Relaxed crystal structures

SiS2 (P-3m1), relaxed in vdW-DF-cx:
{"group": "P-3m1", "cell": {"a": 3.279, "c": 5.815}, "sites": [["Si", "1a", 0, 0, 0], ["S", "2d", "1/3", "2/3", 0.2283]]}

SiS2 (P42/nmc), relaxed in vdW-DF-cx:
{"group": "P4_2/nmc", "origin": 1, "cell": {"a": 3.359, "c": 10.967}, "sites": [["Si", "2a", 0, 0, 0], ["S", "4d", 0, 0.5, 0.1239]]}

CS2 (P42/nmc), relaxed in vdW-DF-cx:
{"group": "P4_2/nmc", "origin": 1, "cell": {"a": 2.967, "c": 10.206}, "sites": [["C", "2a", 0, 0, 0], ["S", "4d", 0, 0.5, 0.1131]]}

SiS2 (R-3m), relaxed in vdW-DF-cx:
{"group": "R-3m", "cell": {"a": 3.28, "c": 17.652}, "sites": [["Si", "3a", 0, 0, 0], ["S", "6c", 0, 0, 0.2582]]}
